Relaxed structures from a DFT study of C at the asymmetric 35.4° grain boundary (1 -4 1)/(-11 -4 5) (Σ27) in fcc Cu

They can include metastable forms and reference structures, such as a clean host or a free molecule. Learned potentials proposed many of the starting structures, and made any amorphous part.

A form of the boundary (C16Cu228), relaxed in r2SCAN:
244
Lattice="7.5851 0 -0.007 2.5284 10.727 -0.0018 2.7585 2.4327 34.0205" pbc="T T T"
Cu 1.234 0.004 -0.002
Cu 3.793 0 0
Cu 8.848 10.725 0.004
Cu 5.063 6.548 0.408
Cu 2.543 6.552 0.418
Cu 7.595 6.551 0.429
Cu 1.257 2.394 0.843
Cu 3.783 2.39 0.856
Cu 6.315 2.385 0.851
Cu 5.058 8.933 1.248
Cu 2.53 8.936 1.256
Cu 7.585 8.928 1.257
Cu 1.279 4.772 1.691
Cu 3.795 4.766 1.704
Cu 6.331 4.761 1.709
Cu 2.505 0.598 2.101
Cu 5.035 0.587 2.092
Cu 7.581 0.597 2.096
Cu 3.818 7.142 2.537
Cu 6.334 7.13 2.516
Cu 8.889 7.147 2.538
Cu 2.518 2.979 2.963
Cu 5.053 2.96 2.963
Cu 7.602 2.988 2.957
Cu 3.764 9.54 3.347
Cu 6.294 9.518 3.359
Cu 8.815 9.533 3.366
Cu 5.085 5.338 3.82
Cu 2.557 5.354 3.849
Cu 7.636 5.358 3.819
Cu 6.323 1.187 4.147
Cu 3.735 1.123 4.209
Cu 1.247 1.197 4.255
Cu 5.133 7.731 4.62
Cu 7.615 7.731 4.605
Cu 2.545 7.756 4.652
Cu 3.796 3.506 5.05
Cu 1.282 3.549 5.129
Cu 6.391 3.562 5.062
Cu 4.95 10.02 5.507
Cu 7.443 10.032 5.538
Cu 9.902 10.209 5.495
Cu 3.907 5.983 5.942
Cu 6.385 5.999 5.915
Cu 8.833 5.92 5.979
Cu 5.155 1.652 6.164
Cu 2.57 1.656 6.414
Cu 7.626 1.826 6.439
C 3.482 8.888 6.389
C 3.058 7.637 6.731
Cu 5.09 4.123 7.011
Cu 7.562 8.012 7.035
Cu 2.558 4.034 7.195
Cu 5.173 8.21 7.326
Cu 7.558 4.23 7.371
Cu 3.631 10.474 7.575
C 9.686 7.173 7.687
Cu 6.273 10.439 7.77
Cu 8.725 10.82 7.775
C 2.005 5.753 8.035
Cu 4.229 2.199 8.187
Cu 5.786 6.096 8.266
C 9.095 7.962 8.779
Cu 7.561 2.248 8.868
Cu 2.18 1.314 8.965
C 9.045 9.356 9.039
Cu 3.653 5.072 9.158
Cu 5.754 3.813 9.267
C 9.01 5.671 9.342
Cu 6.809 8.085 9.407
Cu 4.809 9.454 9.618
C 8.716 6.991 9.838
Cu 10.244 10.721 9.848
Cu 5.561 1.455 10.057
Cu 8.89 3.967 10.202
Cu 3.502 2.875 10.324
Cu 6.983 5.609 10.361
Cu 4.83 6.995 10.439
Cu 2.705 8.362 10.672
Cu 8.076 9.834 10.749
Cu 5.998 11.181 10.951
Cu 1.329 1.774 11.182
Cu 6.852 3.171 11.327
Cu 4.808 4.666 11.4
Cu 2.635 5.937 11.385
Cu 8.102 7.427 11.66
Cu 6.003 8.786 11.754
Cu 3.909 10.127 11.945
Cu 9.37 11.531 12.13
Cu 4.743 2.214 12.312
Cu 2.61 3.62 12.433
Cu 8.102 4.968 12.549
Cu 6.035 6.394 12.646
Cu 3.907 7.726 12.73
Cu 9.383 9.165 12.924
Cu 7.262 10.537 13.043
Cu 2.628 1.204 13.239
Cu 8.107 2.603 13.416
Cu 5.994 4.009 13.532
Cu 3.881 5.389 13.619
Cu 9.376 6.762 13.731
Cu 7.279 8.164 13.891
Cu 5.161 9.535 14.039
Cu 10.648 10.939 14.206
Cu 6.002 1.609 14.368
Cu 3.885 3.008 14.521
Cu 9.363 4.403 14.661
Cu 7.266 5.791 14.778
Cu 5.157 7.164 14.878
Cu 3.059 8.547 15.008
Cu 8.535 9.951 15.166
Cu 6.425 11.335 15.317
Cu 1.789 2.014 15.488
Cu 7.253 3.411 15.639
Cu 5.145 4.801 15.76
Cu 3.046 6.184 15.88
Cu 8.537 7.565 16.011
Cu 6.432 8.948 16.14
Cu 4.322 10.345 16.291
Cu 9.794 11.747 16.452
Cu 5.151 2.414 16.61
Cu 3.043 3.809 16.762
Cu 8.522 5.199 16.897
Cu 6.42 6.581 17.011
Cu 4.318 7.963 17.126
Cu 9.797 9.352 17.261
Cu 7.69 10.748 17.412
Cu 3.046 1.414 17.571
Cu 8.519 2.816 17.732
Cu 6.408 4.213 17.882
Cu 4.303 5.596 18.012
Cu 9.794 6.977 18.143
Cu 7.696 8.36 18.263
Cu 5.588 9.751 18.383
Cu 11.052 11.147 18.535
Cu 6.415 1.826 18.706
Cu 4.306 3.21 18.857
Cu 9.782 4.614 19.015
Cu 7.684 5.997 19.145
Cu 5.575 7.371 19.245
Cu 3.477 8.759 19.362
Cu 8.956 10.154 19.502
Cu 6.838 11.553 19.655
Cu 2.193 2.222 19.817
Cu 7.679 3.627 19.984
Cu 5.562 4.997 20.132
Cu 3.465 6.4 20.292
Cu 8.96 7.772 20.403
Cu 6.847 9.152 20.491
Cu 4.734 10.559 20.607
Cu 10.213 11.957 20.784
Cu 5.579 2.624 20.98
Cu 3.457 3.996 21.099
Cu 8.933 5.435 21.293
Cu 6.806 6.768 21.377
Cu 4.738 8.193 21.474
Cu 10.23 9.541 21.589
Cu 8.097 10.947 21.71
Cu 3.471 1.631 21.893
Cu 8.931 3.035 22.078
Cu 6.838 4.376 22.269
Cu 4.739 5.735 22.363
Cu 10.206 7.225 22.638
Cu 8.033 8.495 22.623
Cu 5.988 9.99 22.696
Cu 11.511 11.388 22.841
Cu 6.842 1.98 23.071
Cu 4.764 3.327 23.273
Cu 10.136 4.799 23.351
Cu 8.01 6.167 23.584
Cu 5.857 7.553 23.662
Cu 9.338 10.287 23.699
Cu 3.951 9.195 23.821
Cu 7.28 11.706 23.966
Cu 2.596 2.44 24.175
C 4.125 6.17 24.185
Cu 8.032 3.708 24.404
Cu 6.032 5.077 24.616
C 3.83 7.49 24.681
Cu 7.086 9.349 24.756
Cu 9.188 8.089 24.865
C 3.795 3.805 24.984
Cu 10.66 11.848 25.058
C 3.746 5.2 25.244
Cu 5.279 10.914 25.155
Cu 7.055 7.066 25.757
Cu 8.612 10.962 25.836
C 10.835 7.409 25.987
Cu 4.115 2.342 26.248
Cu 6.568 2.723 26.253
C 3.155 5.989 26.336
Cu 9.21 2.688 26.447
Cu 7.668 4.951 26.697
Cu 5.283 8.931 26.651
Cu 10.283 9.127 26.828
Cu 5.279 5.149 26.987
Cu 7.751 9.039 27.012
C 9.783 5.525 27.291
C 9.359 4.273 27.633
Cu 5.214 11.335 27.584
Cu 10.271 11.505 27.609
Cu 7.686 11.509 27.859
Cu 4.008 7.242 28.044
Cu 6.456 7.163 28.108
Cu 8.933 7.179 28.081
Cu 2.939 2.953 28.528
Cu 5.397 3.13 28.485
Cu 7.891 3.141 28.516
Cu 11.558 9.612 28.894
Cu 6.45 9.599 28.961
Cu 9.045 9.655 28.973
Cu 5.226 5.43 29.418
Cu 7.707 5.431 29.402
Cu 10.295 5.406 29.371
Cu 9.106 12.038 29.814
Cu 11.594 11.965 29.768
Cu 6.518 11.974 29.876
Cu 5.205 7.803 30.204
Cu 7.755 7.823 30.203
Cu 10.284 7.807 30.174
Cu 4.026 3.628 30.657
Cu 6.546 3.643 30.664
Cu 9.076 3.622 30.676
Cu 5.239 10.174 31.066
Cu 7.788 10.202 31.06
Cu 10.322 10.183 31.06
Cu 3.952 6.015 31.485
Cu 6.507 6.031 31.507
Cu 9.023 6.02 31.486
Cu 5.259 12.564 31.927
Cu 7.806 12.574 31.931
Cu 10.336 12.564 31.922
Cu 6.51 8.4 32.314
Cu 9.046 8.395 32.319
Cu 11.562 8.39 32.332
Cu 5.256 4.234 32.766
Cu 7.783 4.228 32.775
Cu 10.311 4.225 32.766
Cu 6.525 10.776 33.172
Cu 9.057 10.771 33.167
Cu 11.583 10.767 33.18
Cu 5.246 6.61 33.594
Cu 7.777 6.614 33.615
Cu 10.298 6.61 33.604

A form of the boundary (C16Cu228), relaxed in r2SCAN:
244
Lattice="7.5851 0 -0.0005 2.5284 10.727 -0.0018 1.474 2.1448 33.9446" pbc="T T T"
Cu 1.258 -0.001 -0.003
Cu 3.793 0 0
Cu 8.853 10.723 0.004
Cu 2.533 6.556 0.434
Cu 5.049 6.551 0.417
Cu 7.582 6.554 0.425
Cu 1.263 2.389 0.832
Cu 6.325 2.385 0.847
Cu 3.798 2.389 0.854
Cu 2.538 8.935 1.27
Cu 5.049 8.931 1.253
Cu 7.588 8.929 1.261
Cu 1.262 4.775 1.682
Cu 3.79 4.771 1.705
Cu 6.318 4.769 1.698
Cu 2.521 0.583 2.082
Cu 5.071 0.581 2.09
Cu 7.597 0.584 2.09
Cu 6.303 7.146 2.52
Cu 3.789 7.152 2.572
Cu 8.856 7.156 2.555
Cu 2.514 2.972 2.936
Cu 7.597 2.98 2.938
Cu 5.071 2.978 2.963
Cu 6.317 9.522 3.345
Cu 3.804 9.513 3.413
Cu 8.876 9.514 3.379
Cu 2.514 5.356 3.821
Cu 5.05 5.37 3.834
Cu 7.564 5.381 3.791
Cu 3.776 1.172 4.14
Cu 1.258 1.143 4.205
Cu 6.371 1.178 4.172
Cu 7.553 7.75 4.644
Cu 2.511 7.725 4.722
Cu 5.103 7.759 4.68
Cu 3.756 3.578 5.024
Cu 6.381 3.608 5.046
Cu 1.248 3.543 5.059
Cu 7.584 10.127 5.406
Cu 5.173 10.058 5.54
Cu 10.077 10.126 5.532
Cu 8.707 5.888 5.866
Cu 3.824 6.029 5.972
Cu 6.267 6.024 6.036
Cu 5.089 1.744 6.121
Cu 2.499 1.698 6.226
Cu 7.57 1.798 6.392
C 2.74 7.554 6.799
Cu 5.075 3.999 7.014
Cu 7.069 8.352 7.058
Cu 2.525 4.01 7.195
C 2.686 8.959 7.197
Cu 4.707 8.211 7.312
Cu 7.564 4.171 7.364
Cu 3.8 10.605 7.512
C 9.351 6.904 7.633
Cu 8.292 10.781 7.696
C 9.085 5.546 8.038
Cu 3.887 1.963 8.118
Cu 5.01 6.016 8.282
C 9.301 9.148 8.298
Cu 1.433 2.047 8.49
C 8.717 7.833 8.519
Cu 6.032 10.244 8.494
Cu 6.656 2.216 8.668
Cu 4.955 3.747 9.345
C 8.336 5.663 9.293
Cu 2.927 4.992 9.389
Cu 6.203 7.875 9.436
C 8.106 7.08 9.622
Cu 4.115 9.162 9.625
Cu 9.624 10.549 9.719
Cu 4.968 1.2 10.06
Cu 8.254 3.916 10.174
Cu 2.902 2.664 10.264
Cu 6.338 5.455 10.312
Cu 4.196 6.803 10.527
Cu 9.637 8.181 10.661
Cu 7.433 9.659 10.795
Cu 5.325 10.991 10.829
Cu 0.701 1.623 10.944
Cu 6.229 3.012 11.263
Cu 4.156 4.492 11.479
Cu 1.975 5.809 11.495
Cu 7.484 7.312 11.568
Cu 5.35 8.637 11.755
Cu 3.26 9.991 11.87
Cu 8.787 11.361 12.066
Cu 4.131 2.045 12.267
Cu 1.973 3.449 12.356
Cu 7.46 4.832 12.5
Cu 5.432 6.253 12.639
Cu 3.273 7.599 12.747
Cu 8.756 9.017 12.898
Cu 6.629 10.402 13.021
Cu 1.989 1.051 13.125
Cu 7.492 2.44 13.324
Cu 5.387 3.844 13.51
Cu 3.253 5.247 13.626
Cu 8.722 6.63 13.72
Cu 6.644 8.031 13.856
Cu 4.523 9.405 14.009
Cu 10.025 10.792 14.168
Cu 5.391 1.45 14.319
Cu 3.255 2.853 14.454
Cu 8.734 4.247 14.594
Cu 6.638 5.641 14.752
Cu 4.531 7.025 14.865
Cu 2.425 8.409 14.996
Cu 7.908 9.808 15.141
Cu 5.792 11.197 15.268
Cu 1.162 1.858 15.418
Cu 6.641 3.249 15.586
Cu 4.524 4.643 15.721
Cu 2.415 6.038 15.851
Cu 7.899 7.428 15.984
Cu 5.797 8.815 16.112
Cu 3.689 10.205 16.267
Cu 9.17 11.596 16.424
Cu 4.53 2.26 16.559
Cu 2.417 3.655 16.698
Cu 7.897 5.044 16.842
Cu 5.793 6.433 16.973
Cu 3.688 7.823 17.103
Cu 9.168 9.211 17.247
Cu 7.056 10.606 17.386
Cu 2.416 1.271 17.522
Cu 7.896 2.662 17.678
Cu 5.788 4.052 17.833
Cu 3.686 5.439 17.961
Cu 9.171 6.829 18.095
Cu 7.061 8.223 18.224
Cu 4.944 9.617 18.359
Cu 10.423 11.008 18.527
Cu 5.793 1.67 18.678
Cu 3.677 3.059 18.805
Cu 9.16 4.458 18.949
Cu 7.054 5.842 19.081
Cu 4.947 7.225 19.194
Cu 2.851 8.62 19.351
Cu 8.33 10.014 19.491
Cu 6.194 11.417 19.626
Cu 1.56 2.075 19.777
Cu 7.062 3.462 19.936
Cu 4.941 4.835 20.089
Cu 2.863 6.237 20.225
Cu 8.332 7.619 20.319
Cu 6.198 9.023 20.435
Cu 4.094 10.427 20.621
Cu 9.596 11.816 20.82
Cu 4.956 2.464 20.924
Cu 2.829 3.849 21.048
Cu 8.312 5.268 21.198
Cu 6.153 6.614 21.306
Cu 4.125 8.034 21.445
Cu 9.612 9.418 21.589
Cu 7.454 10.822 21.678
Cu 2.798 1.506 21.879
Cu 8.325 2.876 22.075
Cu 6.235 4.23 22.19
Cu 4.101 5.555 22.377
Cu 9.61 7.058 22.451
Cu 7.429 8.375 22.466
Cu 5.356 9.855 22.682
Cu 10.885 11.243 23.001
Cu 6.26 1.876 23.116
Cu 4.152 3.207 23.15
Cu 1.948 4.685 23.284
Cu 7.389 6.064 23.418
Cu 5.247 7.412 23.633
Cu 8.684 10.203 23.681
Cu 3.332 8.95 23.771
Cu 6.618 11.666 23.885
Cu 1.961 2.318 24.226
Cu 7.47 3.705 24.32
C 3.479 5.787 24.323
Cu 5.382 4.991 24.509
Cu 8.658 7.875 24.556
Cu 6.63 9.12 24.6
C 3.249 7.204 24.652
Cu 4.93 10.65 25.277
C 2.868 5.034 25.427
Cu 5.553 2.623 25.451
Cu 10.152 10.819 25.455
C 2.285 3.719 25.647
Cu 6.575 6.85 25.663
Cu 7.698 10.904 25.827
C 2.5 7.321 25.907
Cu 3.293 2.086 26.249
C 2.234 5.962 26.312
Cu 7.785 2.261 26.433
Cu 6.879 4.656 26.633
Cu 4.021 8.696 26.581
C 8.899 3.908 26.748
Cu 9.06 8.857 26.75
Cu 4.516 4.515 26.888
Cu 6.511 8.867 26.931
C 8.845 5.313 27.146
Cu 4.015 11.069 27.553
Cu 9.086 11.169 27.719
Cu 6.496 11.123 27.824
Cu 5.318 6.843 27.909
Cu 7.762 6.838 27.973
Cu 2.878 6.979 28.079
Cu 1.508 2.741 28.413
Cu 6.412 2.809 28.405
Cu 4.001 2.74 28.539
Cu 5.204 9.259 28.899
Cu 7.829 9.289 28.921
Cu 10.337 9.324 28.886
Cu 9.074 5.141 29.223
Cu 4.032 5.117 29.302
Cu 6.482 5.107 29.265
Cu 10.327 11.724 29.74
Cu 5.214 11.689 29.773
Cu 7.809 11.695 29.805
Cu 6.535 7.497 30.111
Cu 9.071 7.511 30.124
Cu 4.021 7.486 30.154
Cu 7.781 3.354 30.532
Cu 5.268 3.344 30.6
Cu 2.71 3.352 30.566
Cu 3.988 9.887 31.007
Cu 6.514 9.889 30.982
Cu 9.071 9.894 31.009
Cu 2.73 5.711 31.39
Cu 5.282 5.72 31.425
Cu 7.796 5.714 31.373
Cu 3.988 12.282 31.855
Cu 6.515 12.286 31.855
Cu 9.065 12.284 31.863
Cu 5.267 8.097 32.247
Cu 7.795 8.096 32.24
Cu 10.324 8.091 32.263
Cu 3.998 3.938 32.684
Cu 6.537 3.936 32.692
Cu 9.047 3.932 32.675
Cu 5.26 10.482 33.098
Cu 7.787 10.477 33.091
Cu 10.322 10.478 33.113
Cu 4.003 6.313 33.52
Cu 6.536 6.316 33.528
Cu 9.052 6.31 33.511

A form of the boundary (C16Cu230), relaxed in r2SCAN:
246
Lattice="7.5851 0 0.0024 2.5284 10.727 -0.0075 -0.9876 -7.9236 34.165" pbc="T T T"
Cu 3.793 0 0
Cu 3.8 10.702 0.001
Cu 8.852 10.726 -0.006
Cu 2.535 6.55 0.418
Cu 5.058 6.551 0.416
Cu 7.585 6.552 0.415
Cu 1.265 2.384 0.846
Cu 3.788 2.39 0.856
Cu 6.321 2.385 0.852
Cu 5.065 8.926 1.246
Cu 2.533 8.92 1.265
Cu 7.582 8.931 1.26
Cu 1.261 4.771 1.7
Cu 3.798 4.769 1.695
Cu 6.328 4.77 1.713
Cu 2.532 0.589 2.093
Cu 5.049 0.591 2.096
Cu 7.583 0.581 2.1
Cu 3.813 7.134 2.549
Cu 6.33 7.144 2.544
Cu 8.85 7.135 2.528
Cu 2.529 2.99 2.96
Cu 5.053 2.978 2.96
Cu 7.597 2.98 2.95
Cu 3.822 9.514 3.34
Cu 6.315 9.525 3.372
Cu 8.826 9.508 3.352
Cu 5.07 5.344 3.823
Cu 2.531 5.35 3.816
Cu 7.597 5.367 3.862
Cu 1.281 1.19 4.176
Cu 3.769 1.182 4.206
Cu 6.306 1.17 4.172
Cu 2.545 7.729 4.622
Cu 7.588 7.724 4.679
Cu 5.106 7.755 4.689
Cu 3.781 3.538 5.099
Cu 6.363 3.526 5.051
Cu 1.281 3.568 5.106
Cu 0.019 -0.595 5.346
Cu 4.982 -0.579 5.494
Cu 2.518 -0.596 5.556
Cu 3.807 5.931 5.878
Cu 6.307 5.929 5.96
Cu 8.882 5.934 5.993
Cu 2.47 1.75 6.341
Cu 5.081 1.686 6.284
Cu 7.598 1.674 6.273
Cu 8.874 8.542 6.598
Cu 3.893 8.36 6.74
Cu 6.394 8.329 6.959
Cu 5.098 4.055 7.085
Cu 7.67 3.88 7.253
Cu 2.553 4.162 7.37
Cu 0.481 -0.24 7.715
Cu 2.965 -0.202 7.994
C 2.077 6.173 7.992
Cu 4.85 6.518 8.14
Cu 5.446 -0.141 8.16
C 3.031 7.224 8.215
Cu 3.833 2.082 8.262
C 8.302 6.433 8.345
Cu 6.433 2.104 8.379
C 6.147 5.15 8.396
C 7.807 7.787 8.42
Cu 1.335 1.91 8.644
C 6.24 -1.901 8.685
C 7.483 5.307 8.686
C 2.605 8.509 8.757
Cu 5.003 3.893 9.449
Cu 2.979 5.288 9.537
Cu 6.189 8.284 9.481
Cu 1.514 -1.207 9.727
Cu 7.15 0.367 9.971
Cu 8.311 4.21 10.12
Cu 5.003 1.547 10.251
Cu 2.876 2.982 10.299
Cu 6.249 5.789 10.465
Cu 4.171 7.155 10.624
Cu 7.1 -2.186 10.808
Cu 5.027 -0.808 10.79
Cu 2.835 0.539 10.771
Cu 0.803 1.988 11.191
Cu 6.299 3.338 11.423
Cu 4.164 4.777 11.584
Cu 2.019 6.152 11.642
Cu 7.507 7.555 11.713
Cu 2.901 -1.775 11.789
Cu 0.808 -0.397 12.032
Cu 6.292 0.959 12.234
Cu 4.139 2.381 12.356
Cu 1.99 3.796 12.436
Cu 7.508 5.168 12.548
Cu 5.437 6.572 12.722
Cu 0.786 -2.788 12.866
Cu 6.245 -1.407 12.982
Cu 4.136 -0.01 13.055
Cu 2.058 1.377 13.256
Cu 7.536 2.768 13.471
Cu 5.423 4.173 13.624
Cu 3.302 5.564 13.753
Cu 8.769 6.953 13.843
Cu 4.138 -2.369 13.98
Cu 2.057 -1.006 14.113
Cu 7.543 0.378 14.292
Cu 5.413 1.778 14.424
Cu 3.287 3.186 14.553
Cu 8.77 4.58 14.696
Cu 6.678 5.964 14.838
Cu 2.046 -3.381 14.972
Cu -0.065 -1.993 15.103
Cu 5.412 -0.597 15.228
Cu 3.311 0.787 15.376
Cu 1.206 2.18 15.543
Cu 6.68 3.575 15.696
Cu 4.568 4.966 15.841
Cu 2.456 6.36 15.963
Cu 5.41 -2.977 16.089
Cu 3.309 -1.592 16.232
Cu 1.206 -0.207 16.376
Cu 6.675 1.189 16.53
Cu 4.564 2.584 16.666
Cu 2.457 3.975 16.811
Cu 7.935 5.365 16.954
Cu 5.832 6.752 17.08
Cu 1.201 -2.588 17.213
Cu 6.68 -1.198 17.355
Cu 4.573 0.193 17.5
Cu 2.462 1.588 17.637
Cu 7.93 2.984 17.79
Cu 5.828 4.369 17.935
Cu 3.727 5.754 18.077
Cu 6.681 -3.583 18.204
Cu 4.569 -2.189 18.326
Cu 2.457 -0.798 18.471
Cu 7.93 0.597 18.624
Cu 5.826 1.99 18.79
Cu 3.724 3.374 18.939
Cu 1.617 4.77 19.061
Cu 7.091 6.158 19.195
Cu 2.459 -3.187 19.329
Cu 0.366 -1.803 19.47
Cu 5.849 -0.409 19.613
Cu 3.724 0.999 19.743
Cu 1.594 2.399 19.875
Cu 7.079 3.783 20.054
Cu 4.999 5.146 20.187
Cu 0.368 -4.176 20.324
Cu 5.834 -2.787 20.413
Cu 3.714 -1.396 20.543
Cu 1.6 0.009 20.696
Cu 7.078 1.399 20.911
Cu 5.001 2.787 21.111
Cu 2.892 4.184 21.185
Cu 8.35 5.565 21.301
Cu 3.7 -3.795 21.445
Cu 1.628 -2.391 21.619
Cu 7.146 -1.019 21.731
Cu 4.998 0.396 21.81
Cu 2.844 1.818 21.933
Cu 8.328 3.174 22.134
Cu 6.235 4.552 22.378
Cu 1.629 -4.778 22.454
Cu 7.117 -3.375 22.524
Cu 4.973 -2 22.582
Cu 2.837 -0.561 22.744
Cu 8.334 0.789 22.976
Cu 6.302 2.238 23.396
Cu 4.11 3.585 23.377
Cu 2.037 4.963 23.359
Cu 4.966 -4.378 23.542
Cu 2.887 -3.013 23.701
Cu 6.26 -0.205 23.868
Cu 4.133 1.23 23.916
Cu 0.826 -1.433 24.047
Cu 1.986 2.41 24.195
Cu 7.623 3.984 24.44
Cu 6.157 -2.511 24.63
Cu 2.948 -5.507 24.686
Cu 4.133 -1.116 24.718
C 6.532 -5.732 25.409
C 1.653 -2.53 25.481
Cu 7.801 0.867 25.523
C 2.897 4.678 25.481
C 1.329 -5.01 25.746
C 0.835 -3.656 25.822
C 2.989 -2.373 25.771
Cu 2.703 0.673 25.787
Cu 5.304 0.695 25.904
C 6.106 -4.447 25.952
Cu 4.286 -3.741 26.027
Cu 3.691 2.918 26.007
C 7.06 -3.396 26.175
Cu 6.172 2.979 26.173
Cu 8.655 3.017 26.452
Cu 6.583 -1.385 26.797
Cu 1.467 -1.103 26.914
Cu 4.038 -1.278 27.081
Cu 2.743 -5.552 27.207
Cu 5.243 -5.583 27.426
Cu 0.262 -5.765 27.568
Cu 6.667 1.027 27.826
Cu 1.538 1.103 27.894
Cu 4.055 1.091 27.882
Cu 0.254 -3.157 28.174
Cu 2.829 -3.152 28.206
Cu 5.33 -3.154 28.289
Cu 6.618 3.373 28.611
Cu 4.154 3.356 28.672
Cu 9.117 3.372 28.82
Cu 5.356 -0.761 29.068
Cu 7.856 -0.791 29.061
Cu 2.774 -0.749 29.116
Cu 4.031 -4.978 29.478
Cu 6.591 -4.952 29.545
Cu 1.549 -4.947 29.488
Cu 2.83 1.607 29.995
Cu 5.368 1.595 29.961
Cu 7.856 1.587 29.99
Cu 1.539 -2.59 30.305
Cu 4.067 -2.567 30.344
Cu 6.606 -2.573 30.351
Cu 0.31 -6.731 30.815
Cu 2.822 -6.748 30.794
Cu 5.314 -6.737 30.826
Cu 1.54 -0.203 31.216
Cu 4.084 -0.201 31.207
Cu 6.608 -0.213 31.207
Cu 0.286 -4.358 31.639
Cu 2.806 -4.367 31.623
Cu 5.324 -4.358 31.618
Cu 1.553 2.196 32.067
Cu 4.088 2.186 32.07
Cu 6.605 2.188 32.073
Cu 2.809 -1.993 32.453
Cu 5.339 -1.992 32.472
Cu 7.875 -1.994 32.466
Cu 1.555 -6.154 32.907
Cu 4.072 -6.149 32.921
Cu 6.603 -6.143 32.901
Cu 2.815 0.392 33.315
Cu 5.348 0.387 33.311
Cu 7.871 0.392 33.321
Cu 6.602 -3.773 33.749
Cu 1.551 -3.775 33.751
Cu 4.078 -3.774 33.751
